Relaxed structures from a DFT study of Ru at the Σ5 (001) twist grain boundary in fcc Cu

They can include metastable forms and reference structures, such as a clean host or a free molecule. Learned potentials proposed many of the starting structures, and made any amorphous part.

A periodic cell (Cu149Ru), relaxed in r2SCAN with the first 20 atoms held:
150
Lattice="5.6536 5.6536 0 -5.6536 5.6536 0 -2.8221 -0.5261 27.4167" pbc="T T T"
Cu 0.778 2.521 0.184
Cu -0.217 4.824 0.183
Cu -3.695 6.005 0.18
Cu 1.959 6.004 0.18
Cu -1.391 6.999 0.187
Cu 4.263 6.999 0.187
Cu 0.778 8.175 0.184
Cu -0.217 10.479 0.183
Cu -1.39 2.632 25.441
Cu -3.695 3.625 25.447
Cu -5.87 4.803 25.442
Cu -0.216 4.804 25.442
Cu -4.876 7.107 25.445
Cu 0.778 7.106 25.445
Cu -1.39 8.286 25.441
Cu -3.695 9.279 25.447
Cu -2.543 0.307 25.665
Cu -2.543 5.96 25.665
Cu -5.37 3.142 27.379
Cu 0.284 3.142 27.379
Cu -0.878 3.119 1.921
Cu -4.22 4.23 1.92
Cu 1.434 4.23 1.917
Cu -1.992 5.346 1.919
Cu 3.661 5.346 1.917
Cu -3.105 7.655 1.921
Cu 2.549 7.655 1.921
Cu -0.878 8.772 1.919
Cu 0.28 0.847 1.982
Cu 0.28 6.5 1.982
Cu -1.429 1.414 3.722
Cu 0.84 2.553 3.722
Cu -2.552 3.675 3.731
Cu 3.102 3.675 3.73
Cu -0.291 4.798 3.721
Cu -3.675 5.936 3.724
Cu 1.979 5.935 3.722
Cu -1.428 7.067 3.722
Cu 0.84 8.206 3.721
Cu -0.292 10.452 3.72
Cu 0.27 0.849 5.504
Cu -0.859 3.11 5.514
Cu -4.253 4.243 5.513
Cu 1.401 4.244 5.514
Cu -1.987 5.369 5.513
Cu 3.666 5.37 5.513
Cu 0.271 6.502 5.503
Cu -3.122 7.635 5.511
Cu 2.531 7.634 5.512
Cu -0.859 8.764 5.513
Cu -1.43 1.411 7.298
Cu 0.831 2.547 7.296
Cu -2.558 3.676 7.301
Cu -0.296 4.808 7.308
Cu -3.691 5.939 7.295
Cu 1.962 5.941 7.296
Cu -1.427 7.065 7.294
Cu 0.832 8.201 7.3
Cu -2.557 9.331 7.299
Cu -0.296 10.463 7.308
Cu -0.868 3.103 9.09
Cu -4.25 4.244 9.09
Cu 1.402 4.244 9.088
Cu -2.003 5.374 9.09
Cu 3.647 5.374 9.093
Cu -5.388 6.512 9.088
Cu 0.266 6.513 9.09
Cu -3.128 7.635 9.075
Cu 2.524 7.634 9.084
Cu -0.868 8.758 9.088
Cu -5.959 4.807 10.826
Cu -0.303 4.813 10.831
Cu -1.463 1.423 10.893
Cu 0.852 2.536 10.885
Cu -2.577 3.653 10.893
Cu -3.685 5.964 10.889
Cu 1.962 5.966 10.897
Cu -1.456 7.083 10.886
Cu 0.85 8.195 10.896
Cu -2.578 9.306 10.89
Cu -0.804 3.136 12.614
Cu -4.285 4.317 12.633
Cu 1.363 4.307 12.621
Cu -1.979 5.306 12.628
Cu 3.665 5.299 12.633
Cu -5.467 6.481 12.617
Cu 0.184 6.494 12.639
Cu -0.809 8.796 12.627
Cu -3.12 7.63 12.843
Cu -3.128 1.984 12.851
Cu -5.943 4.803 14.568
Cu -0.271 4.818 14.561
Cu -1.439 2.489 14.773
Cu -3.606 3.673 14.789
Cu 2.09 3.673 14.764
Cu -2.591 5.964 14.795
Cu 3.063 5.978 14.796
Cu -4.763 7.116 14.763
Cu 0.891 7.144 14.792
Cu -1.41 8.125 14.792
Cu -0.839 0.826 16.532
Ru 0.288 3.154 16.522
Cu -1.978 4.281 16.543
Cu -4.267 5.376 16.53
Cu 1.432 5.402 16.538
Cu -0.813 6.48 16.536
Cu 0.285 8.797 16.533
Cu -1.941 9.908 16.535
Cu -3.094 2.006 16.595
Cu -3.08 7.631 16.587
Cu -2.53 0.295 18.341
Cu -3.676 3.704 18.343
Cu -5.932 4.817 18.349
Cu -2.538 5.947 18.342
Cu -4.803 7.074 18.347
Cu 0.858 7.089 18.341
Cu -1.39 8.207 18.338
Cu -1.411 2.564 18.357
Cu 2.008 3.699 18.356
Cu -0.272 4.838 18.364
Cu -0.844 0.866 20.133
Cu -3.108 1.999 20.126
Cu -5.363 3.127 20.14
Cu 0.292 3.127 20.138
Cu -1.973 4.261 20.133
Cu -4.237 5.387 20.132
Cu 1.426 5.391 20.133
Cu -0.84 6.525 20.135
Cu -3.101 7.647 20.124
Cu -1.964 9.908 20.134
Cu -2.539 0.302 21.906
Cu -1.416 2.564 21.914
Cu -3.662 3.692 21.919
Cu -5.929 4.832 21.921
Cu -0.275 4.831 21.915
Cu -2.541 5.956 21.906
Cu -4.802 7.079 21.914
Cu 0.853 7.078 21.92
Cu -1.416 8.218 21.921
Cu -3.661 9.346 21.914
Cu -3.097 1.972 23.713
Cu -5.366 3.129 23.651
Cu 0.287 3.129 23.65
Cu -1.987 4.284 23.712
Cu -4.211 5.4 23.714
Cu 1.442 5.399 23.714
Cu -6.524 6.513 23.711
Cu -0.871 6.51 23.711
Cu -3.098 7.627 23.712
Cu -1.987 9.94 23.712

A periodic cell (Cu149Ru), relaxed in r2SCAN with the first 20 atoms held:
150
Lattice="5.6536 5.6536 0 -5.6536 5.6536 0 -2.8221 -0.5261 27.4167" pbc="T T T"
Cu 0.778 2.521 0.184
Cu -0.217 4.824 0.183
Cu -3.695 6.005 0.18
Cu 1.959 6.004 0.18
Cu -1.391 6.999 0.187
Cu 4.263 6.999 0.187
Cu 0.778 8.175 0.184
Cu -0.217 10.479 0.183
Cu -1.39 2.632 25.441
Cu -3.695 3.625 25.447
Cu -5.87 4.803 25.442
Cu -0.216 4.804 25.442
Cu -4.876 7.107 25.445
Cu 0.778 7.106 25.445
Cu -1.39 8.286 25.441
Cu -3.695 9.279 25.447
Cu -2.543 0.307 25.665
Cu -2.543 5.96 25.665
Cu -5.37 3.142 27.379
Cu 0.284 3.142 27.379
Cu -0.874 3.118 1.92
Cu -4.216 4.23 1.917
Cu 1.437 4.23 1.917
Cu -1.99 5.345 1.918
Cu 3.664 5.346 1.917
Cu -3.102 7.655 1.917
Cu 2.552 7.656 1.916
Cu -0.875 8.772 1.919
Cu 0.283 0.846 1.982
Cu 0.283 6.5 1.981
Cu -1.424 1.415 3.719
Cu 0.847 2.552 3.72
Cu -2.546 3.674 3.73
Cu 3.106 3.673 3.729
Cu -0.285 4.797 3.72
Cu -3.667 5.936 3.72
Cu 1.985 5.936 3.719
Cu -1.423 7.067 3.72
Cu 0.848 8.205 3.719
Cu -0.286 10.45 3.717
Cu 0.277 0.847 5.497
Cu -0.849 3.108 5.514
Cu -4.244 4.245 5.507
Cu 1.41 4.245 5.514
Cu -1.979 5.368 5.514
Cu 3.674 5.368 5.507
Cu 0.278 6.502 5.503
Cu -3.113 7.634 5.51
Cu 2.54 7.633 5.509
Cu -0.848 8.764 5.508
Cu -1.414 1.404 7.292
Cu 0.848 2.542 7.292
Cu -2.55 3.671 7.294
Cu -0.285 4.808 7.306
Cu -3.686 5.936 7.293
Cu 1.976 5.943 7.292
Cu -1.42 7.069 7.292
Cu 0.841 8.206 7.292
Cu -2.54 9.333 7.295
Cu -0.285 10.461 7.307
Cu -0.854 3.085 9.073
Cu -4.243 4.231 9.095
Cu 1.434 4.24 9.074
Cu -2.008 5.375 9.073
Cu 3.669 5.384 9.095
Cu -5.364 6.506 9.096
Cu 0.281 6.529 9.073
Cu -3.113 7.634 9.085
Cu 2.54 7.634 9.085
Cu -0.863 8.762 9.095
Cu -5.942 4.808 10.837
Cu -1.42 1.434 10.907
Cu 0.894 2.522 10.91
Cu -2.572 3.627 10.909
Ru -0.289 4.809 10.853
Cu -3.661 5.94 10.906
Cu 1.998 5.988 10.911
Cu -1.468 7.095 10.911
Cu 0.846 8.181 10.904
Cu -2.567 9.329 10.905
Cu -4.284 4.277 12.639
Cu 3.706 5.337 12.645
Cu -5.41 6.466 12.642
Cu -0.816 8.805 12.642
Cu -0.754 3.106 12.689
Cu 1.416 4.339 12.685
Cu -1.995 5.275 12.691
Cu 0.181 6.513 12.69
Cu -3.113 1.985 12.879
Cu -3.113 7.639 12.879
Cu -5.939 4.821 14.591
Cu -0.285 4.82 14.61
Cu -1.455 2.487 14.836
Cu -3.608 3.688 14.811
Cu 2.056 3.658 14.832
Cu -2.62 5.991 14.834
Cu 3.04 5.963 14.813
Cu -4.802 7.156 14.808
Cu 0.882 7.163 14.832
Cu -1.424 8.148 14.815
Cu 0.269 3.15 16.55
Cu 1.39 5.377 16.549
Cu -0.841 0.837 16.556
Cu -3.113 1.998 16.62
Cu -1.959 4.271 16.551
Cu -4.272 5.382 16.555
Cu -0.836 6.498 16.551
Cu -3.113 7.651 16.618
Cu 0.273 8.812 16.557
Cu -1.95 9.922 16.558
Cu -1.406 2.565 18.349
Cu 1.975 3.701 18.348
Cu -2.545 5.947 18.347
Cu 3.109 5.948 18.348
Cu 0.838 7.085 18.348
Cu -1.406 8.218 18.349
Cu -3.677 3.701 18.351
Cu -5.936 4.825 18.366
Cu -0.283 4.824 18.356
Cu -4.816 7.086 18.35
Cu -0.851 0.87 20.136
Cu -3.112 1.998 20.125
Cu -5.37 3.128 20.144
Cu 0.284 3.129 20.143
Cu -1.977 4.258 20.132
Cu -4.24 5.391 20.135
Cu 1.413 5.39 20.132
Cu -0.851 6.522 20.132
Cu -3.112 7.651 20.124
Cu -1.979 9.911 20.133
Cu -2.546 0.302 21.908
Cu -1.422 2.564 21.918
Cu -3.666 3.695 21.918
Cu -5.937 4.832 21.919
Cu -0.283 4.832 21.918
Cu -2.545 5.956 21.907
Cu -4.805 7.079 21.918
Cu 0.849 7.079 21.917
Cu -1.422 8.216 21.917
Cu -3.667 9.348 21.918
Cu -3.1 1.974 23.713
Cu -5.369 3.129 23.651
Cu 0.284 3.129 23.652
Cu -1.989 4.285 23.714
Cu -4.215 5.4 23.715
Cu 1.439 5.4 23.715
Cu -6.526 6.512 23.712
Cu -0.873 6.512 23.711
Cu -3.101 7.627 23.713
Cu -1.989 9.938 23.714

A periodic cell (Cu149Ru, net moment 0.6 μB), relaxed in r2SCAN with the first 20 atoms held:
150
Lattice="5.6536 5.6536 0 -5.6536 5.6536 0 -2.8221 -0.5261 27.4167" pbc="T T T"
Cu 0.778 2.521 0.184
Cu -0.217 4.824 0.183
Cu -3.695 6.005 0.18
Cu 1.959 6.004 0.18
Cu -1.391 6.999 0.187
Cu 4.263 6.999 0.187
Cu 0.778 8.175 0.184
Cu -0.217 10.479 0.183
Cu -1.39 2.632 25.441
Cu -3.695 3.625 25.447
Cu -5.87 4.803 25.442
Cu -0.216 4.804 25.442
Cu -4.876 7.107 25.445
Cu 0.778 7.106 25.445
Cu -1.39 8.286 25.441
Cu -3.695 9.279 25.447
Cu -2.543 0.307 25.665
Cu -2.543 5.96 25.665
Cu -5.37 3.142 27.379
Cu 0.284 3.142 27.379
Cu -0.876 3.111 1.922
Cu -4.218 4.222 1.919
Cu 1.436 4.221 1.918
Cu -1.991 5.337 1.917
Cu 3.662 5.337 1.919
Cu -3.103 7.645 1.922
Cu 2.551 7.646 1.921
Cu -0.876 8.764 1.92
Cu 0.281 0.837 1.982
Cu 0.281 6.49 1.982
Cu -1.426 1.397 3.723
Cu 0.843 2.536 3.721
Cu -2.55 3.658 3.733
Cu 3.104 3.657 3.733
Cu -0.288 4.781 3.724
Cu -3.672 5.918 3.724
Cu 1.982 5.917 3.724
Cu -1.425 7.05 3.723
Cu 0.843 8.188 3.72
Cu -0.288 10.434 3.722
Cu 0.274 0.823 5.503
Cu -0.853 3.083 5.516
Cu -4.25 4.216 5.515
Cu 1.406 4.217 5.516
Cu -1.984 5.345 5.515
Cu 3.67 5.344 5.515
Cu 0.277 6.477 5.507
Cu -3.12 7.61 5.514
Cu 2.536 7.608 5.514
Cu -0.854 8.738 5.515
Cu -1.423 1.376 7.3
Cu 0.836 2.511 7.302
Cu -2.551 3.643 7.301
Cu -0.291 4.774 7.308
Cu -3.688 5.904 7.295
Cu 1.968 5.904 7.302
Cu -1.423 7.033 7.296
Cu 0.839 8.167 7.303
Cu -2.551 9.297 7.305
Cu -0.292 10.429 7.31
Cu -0.868 3.058 9.093
Cu -4.242 4.207 9.095
Cu 1.405 4.198 9.091
Cu -1.998 5.337 9.087
Cu 3.656 5.33 9.1
Cu -5.385 6.465 9.094
Cu 0.271 6.469 9.091
Cu -3.118 7.59 9.079
Cu 2.535 7.591 9.084
Cu -0.854 8.717 9.095
Cu -5.945 4.762 10.846
Cu -0.315 4.76 10.828
Cu -1.464 1.367 10.921
Cu 0.844 2.48 10.878
Cu -2.57 3.619 10.895
Cu -3.663 5.931 10.9
Cu 1.963 5.904 10.892
Cu -1.433 7.03 10.903
Cu 0.877 8.142 10.891
Cu -2.567 9.238 10.893
Cu -0.829 3.078 12.631
Cu 1.315 4.203 12.601
Cu -4.27 4.28 12.634
Cu 0.234 6.414 12.638
Cu -5.412 6.461 12.64
Cu -0.735 8.705 12.644
Ru 3.638 5.239 12.727
Cu -1.973 5.268 12.656
Cu -3.141 1.977 12.867
Cu -3.088 7.629 12.861
Cu -5.917 4.85 14.613
Cu -0.286 4.825 14.581
Cu -1.432 2.538 14.827
Cu -3.595 3.705 14.809
Cu 2.073 3.754 14.779
Cu -2.595 6.01 14.803
Cu -4.775 7.206 14.783
Cu 0.847 7.19 14.789
Cu -1.444 8.204 14.815
Cu 3.046 6.059 14.897
Cu 0.287 3.189 16.537
Cu -1.943 4.303 16.548
Cu -4.251 5.414 16.538
Cu -0.84 6.535 16.534
Cu 0.279 8.841 16.547
Cu -0.815 0.884 16.556
Cu -3.121 2.049 16.631
Cu 1.374 5.418 16.552
Cu -3.117 7.69 16.591
Cu -1.953 9.958 16.554
Cu -2.543 0.324 18.339
Cu -1.398 2.594 18.345
Cu 1.978 3.73 18.343
Cu -2.539 5.981 18.339
Cu -4.805 7.115 18.344
Cu 0.834 7.117 18.349
Cu -1.408 8.247 18.336
Cu -3.671 3.739 18.354
Cu -5.929 4.854 18.354
Cu -0.281 4.855 18.355
Cu -0.847 0.892 20.129
Cu -3.109 2.019 20.119
Cu -5.369 3.152 20.138
Cu 0.287 3.151 20.138
Cu -1.973 4.281 20.13
Cu -4.237 5.417 20.133
Cu 1.416 5.413 20.13
Cu -0.85 6.547 20.13
Cu -3.108 7.675 20.12
Cu -1.975 9.934 20.127
Cu -2.543 0.317 21.905
Cu -1.42 2.579 21.915
Cu -3.665 3.709 21.913
Cu -5.935 4.848 21.916
Cu -0.28 4.849 21.916
Cu -2.543 5.972 21.905
Cu -4.803 7.097 21.916
Cu 0.85 7.095 21.916
Cu -1.421 8.232 21.915
Cu -3.665 9.363 21.914
Cu -5.369 3.137 23.65
Cu -3.1 1.982 23.711
Cu 0.285 3.139 23.65
Cu -1.989 4.293 23.713
Cu -4.214 5.408 23.713
Cu 1.44 5.408 23.713
Cu -6.526 6.52 23.71
Cu -0.872 6.519 23.711
Cu -3.099 7.635 23.712
Cu -1.988 9.946 23.713

A periodic cell (Cu149Ru, net moment 0.6 μB), relaxed in r2SCAN with the first 20 atoms held:
150
Lattice="5.6536 5.6536 0 -5.6536 5.6536 0 -2.8221 -0.5261 27.4167" pbc="T T T"
Cu 0.778 2.521 0.184
Cu -0.217 4.824 0.183
Cu -3.695 6.005 0.18
Cu 1.959 6.004 0.18
Cu -1.391 6.999 0.187
Cu 4.263 6.999 0.187
Cu 0.778 8.175 0.184
Cu -0.217 10.479 0.183
Cu -1.39 2.632 25.441
Cu -3.695 3.625 25.447
Cu -5.87 4.803 25.442
Cu -0.216 4.804 25.442
Cu -4.876 7.107 25.445
Cu 0.778 7.106 25.445
Cu -1.39 8.286 25.441
Cu -3.695 9.279 25.447
Cu -2.543 0.307 25.665
Cu -2.543 5.96 25.665
Cu -5.37 3.142 27.379
Cu 0.284 3.142 27.379
Cu -0.883 3.119 1.919
Cu -4.225 4.232 1.919
Cu 1.427 4.232 1.92
Cu -1.997 5.347 1.92
Cu 3.656 5.347 1.918
Cu -3.111 7.657 1.92
Cu 2.543 7.656 1.921
Cu -0.882 8.773 1.92
Cu 0.275 0.848 1.983
Cu 0.275 6.501 1.982
Cu -1.439 1.416 3.723
Cu 0.829 2.555 3.723
Cu -2.562 3.677 3.73
Cu 3.091 3.677 3.73
Cu -0.302 4.8 3.724
Cu -3.685 5.938 3.724
Cu 1.97 5.938 3.724
Cu -1.439 7.07 3.723
Cu 0.83 8.208 3.723
Cu -0.302 10.453 3.722
Cu 0.255 0.851 5.505
Cu -0.875 3.113 5.517
Cu -4.267 4.247 5.515
Cu 1.388 4.245 5.516
Cu -2.005 5.373 5.516
Cu 3.65 5.373 5.515
Cu 0.255 6.505 5.504
Cu -3.137 7.637 5.513
Cu 2.518 7.638 5.515
Cu -0.876 8.768 5.515
Cu -1.447 1.415 7.303
Cu 0.811 2.549 7.302
Cu -2.579 3.683 7.305
Cu -0.316 4.812 7.308
Cu -3.716 5.945 7.301
Cu 1.943 5.944 7.295
Cu -1.448 7.069 7.297
Cu 0.81 8.205 7.296
Cu -2.577 9.333 7.304
Cu -0.317 10.467 7.311
Cu -0.895 3.112 9.092
Cu 1.377 4.25 9.089
Cu -4.281 4.251 9.094
Cu -2.034 5.388 9.094
Cu 3.625 5.374 9.094
Cu -5.416 6.517 9.102
Cu 0.244 6.517 9.088
Cu -3.154 7.638 9.084
Cu 2.498 7.636 9.08
Cu -0.886 8.759 9.094
Cu -5.988 4.808 10.845
Cu -0.335 4.833 10.828
Cu -1.51 1.432 10.895
Cu 0.812 2.557 10.889
Cu -2.613 3.676 10.877
Cu -3.726 5.982 10.923
Cu 1.937 5.951 10.903
Cu -1.475 7.089 10.896
Cu 0.837 8.181 10.899
Cu -2.603 9.297 10.893
Cu -0.889 3.203 12.601
Cu -4.289 4.275 12.636
Cu 1.32 4.286 12.635
Cu -2.02 5.348 12.634
Cu 3.611 5.254 12.649
Cu -0.813 8.786 12.637
Ru -5.508 6.533 12.723
Cu 0.175 6.489 12.654
Cu -3.123 1.957 12.862
Cu -3.12 7.663 12.869
Cu -5.91 4.797 14.613
Cu -0.279 4.817 14.579
Cu -1.36 2.463 14.779
Cu -3.556 3.657 14.786
Cu 2.082 3.688 14.79
Cu -2.568 5.967 14.826
Cu 3.093 5.977 14.815
Cu 0.898 7.135 14.8
Cu -1.409 8.134 14.812
Cu -4.705 7.145 14.891
Cu -1.919 4.25 16.537
Cu 1.424 5.378 16.533
Cu -0.805 6.482 16.548
Cu 0.303 8.789 16.54
Cu -1.923 9.912 16.55
Cu -0.804 0.836 16.552
Cu -3.073 1.998 16.589
Cu 0.309 3.161 16.553
Cu -4.225 5.355 16.553
Cu -3.063 7.657 16.631
Cu -2.517 0.294 18.334
Cu -1.378 2.56 18.342
Cu -3.649 3.689 18.343
Cu -2.516 5.938 18.343
Cu -4.786 7.081 18.34
Cu 0.871 7.078 18.341
Cu 2.006 3.702 18.35
Cu -5.908 4.815 18.354
Cu -0.252 4.82 18.355
Cu -1.37 8.21 18.355
Cu -0.829 0.865 20.128
Cu -3.089 1.993 20.119
Cu -5.345 3.124 20.142
Cu 0.306 3.123 20.14
Cu -1.955 4.252 20.128
Cu -4.219 5.385 20.128
Cu 1.438 5.387 20.13
Cu -0.828 6.517 20.131
Cu -3.091 7.647 20.12
Cu -1.955 9.91 20.129
Cu -2.53 0.3 21.905
Cu -1.407 2.559 21.915
Cu -3.65 3.691 21.916
Cu -5.921 4.83 21.916
Cu -0.267 4.829 21.915
Cu -2.531 5.953 21.904
Cu -4.791 7.075 21.915
Cu 0.864 7.076 21.915
Cu -1.408 8.214 21.914
Cu -3.651 9.345 21.917
Cu -5.361 3.127 23.649
Cu 0.292 3.127 23.649
Cu -3.093 1.972 23.713
Cu -1.98 4.284 23.711
Cu -4.207 5.398 23.714
Cu 1.447 5.399 23.715
Cu -6.519 6.51 23.71
Cu -0.865 6.511 23.709
Cu -3.093 7.625 23.712
Cu -1.981 9.937 23.712

A periodic cell (Cu149Ru, net moment 0.7 μB), relaxed in r2SCAN with the first 20 atoms held:
150
Lattice="5.6536 5.6536 0 -5.6536 5.6536 0 -2.8221 -0.5261 27.4167" pbc="T T T"
Cu 0.778 2.521 0.184
Cu -0.217 4.824 0.183
Cu -3.695 6.005 0.18
Cu 1.959 6.004 0.18
Cu -1.391 6.999 0.187
Cu 4.263 6.999 0.187
Cu 0.778 8.175 0.184
Cu -0.217 10.479 0.183
Cu -1.39 2.632 25.441
Cu -3.695 3.625 25.447
Cu -5.87 4.803 25.442
Cu -0.216 4.804 25.442
Cu -4.876 7.107 25.445
Cu 0.778 7.106 25.445
Cu -1.39 8.286 25.441
Cu -3.695 9.279 25.447
Cu -2.543 0.307 25.665
Cu -2.543 5.96 25.665
Cu -5.37 3.142 27.379
Cu 0.284 3.142 27.379
Cu -0.866 3.117 1.922
Cu -4.21 4.228 1.917
Cu 1.445 4.228 1.917
Cu -1.982 5.343 1.919
Cu 3.673 5.344 1.919
Cu -3.093 7.654 1.922
Cu 2.561 7.655 1.92
Cu -0.866 8.771 1.921
Cu 0.291 0.846 1.983
Cu 0.291 6.5 1.983
Cu -1.406 1.411 3.724
Cu 0.863 2.55 3.723
Cu -2.531 3.672 3.733
Cu 3.123 3.673 3.733
Cu -0.269 4.795 3.722
Cu -3.653 5.932 3.721
Cu 2.002 5.933 3.719
Cu -1.406 7.065 3.723
Cu 0.863 8.204 3.724
Cu -0.268 10.448 3.724
Cu 0.304 0.844 5.506
Cu -0.825 3.105 5.515
Cu -4.218 4.241 5.517
Cu 1.434 4.241 5.514
Cu -1.955 5.367 5.515
Cu 3.697 5.369 5.516
Cu 0.306 6.497 5.504
Cu -3.091 7.628 5.514
Cu 2.564 7.629 5.514
Cu -0.826 8.76 5.515
Cu -1.383 1.408 7.302
Cu 0.875 2.543 7.302
Cu -2.511 3.67 7.303
Cu -0.253 4.802 7.31
Cu -3.647 5.933 7.302
Cu 2.005 5.936 7.302
Cu -1.382 7.06 7.296
Cu 0.876 8.196 7.298
Cu -2.517 9.325 7.297
Cu -0.253 10.457 7.308
Cu -3.072 1.978 9.084
Cu -0.81 3.098 9.1
Cu -4.193 4.228 9.095
Cu 1.454 4.242 9.095
Cu -1.946 5.365 9.094
Cu 3.703 5.366 9.089
Cu -5.332 6.503 9.093
Cu 0.313 6.509 9.095
Cu -3.071 7.633 9.079
Cu -0.817 8.752 9.086
Cu -5.896 4.784 10.828
Cu -0.243 4.808 10.844
Cu -1.386 1.407 10.893
Cu 0.936 2.531 10.894
Cu -2.5 3.635 10.921
Cu -3.615 5.941 10.878
Cu 2.03 5.974 10.893
Cu -1.412 7.091 10.9
Cu 0.901 8.182 10.895
Cu -2.511 9.32 10.901
Cu -4.212 4.268 12.629
Cu 1.464 4.363 12.643
Cu -1.943 5.344 12.639
Cu 3.755 5.331 12.64
Cu -5.338 6.415 12.603
Cu 0.239 6.486 12.637
Ru -0.719 3.088 12.727
Cu -0.748 8.784 12.653
Cu -3.108 1.961 12.866
Cu -3.105 7.668 12.862
Cu -5.948 4.824 14.58
Cu -0.317 4.845 14.61
Cu -3.656 3.682 14.826
Cu 1.991 3.672 14.813
Cu -2.667 5.991 14.785
Cu 3.002 5.961 14.794
Cu -4.869 7.186 14.773
Cu 0.834 7.168 14.806
Cu -1.474 8.168 14.805
Cu -1.526 2.502 14.9
Cu -4.306 5.399 16.535
Cu 1.351 5.389 16.548
Cu -0.874 6.513 16.539
Cu 0.235 8.82 16.548
Cu -1.996 9.924 16.535
Cu -0.879 0.832 16.553
Cu -3.167 1.99 16.632
Cu 0.234 3.158 16.552
Cu -2 4.294 16.555
Cu -3.154 7.649 16.589
Cu -1.439 2.569 18.34
Cu -3.709 3.71 18.345
Cu 1.946 3.7 18.335
Cu 3.077 5.946 18.348
Cu -2.576 5.959 18.341
Cu -4.847 7.09 18.343
Cu -1.441 8.225 18.341
Cu -5.969 4.827 18.354
Cu -0.314 4.832 18.353
Cu 0.799 7.093 18.356
Cu -0.874 0.874 20.132
Cu -3.134 2.001 20.121
Cu -5.394 3.134 20.14
Cu 0.259 3.132 20.137
Cu -2.003 4.262 20.128
Cu -4.265 5.395 20.128
Cu 1.388 5.392 20.128
Cu -0.878 6.526 20.133
Cu -3.136 7.656 20.12
Cu -2.004 9.914 20.129
Cu -2.562 0.305 21.906
Cu -1.438 2.566 21.916
Cu -3.683 3.696 21.915
Cu -5.954 4.836 21.916
Cu -0.3 4.835 21.915
Cu -2.564 5.958 21.906
Cu -4.821 7.082 21.915
Cu 0.832 7.081 21.914
Cu -1.438 8.219 21.915
Cu -3.683 9.35 21.913
Cu -5.378 3.13 23.65
Cu 0.276 3.131 23.649
Cu -3.109 1.975 23.712
Cu -1.998 4.286 23.712
Cu -4.225 5.401 23.713
Cu 1.43 5.4 23.712
Cu -6.535 6.514 23.711
Cu -0.882 6.513 23.711
Cu -3.109 7.629 23.712
Cu -1.997 9.939 23.712
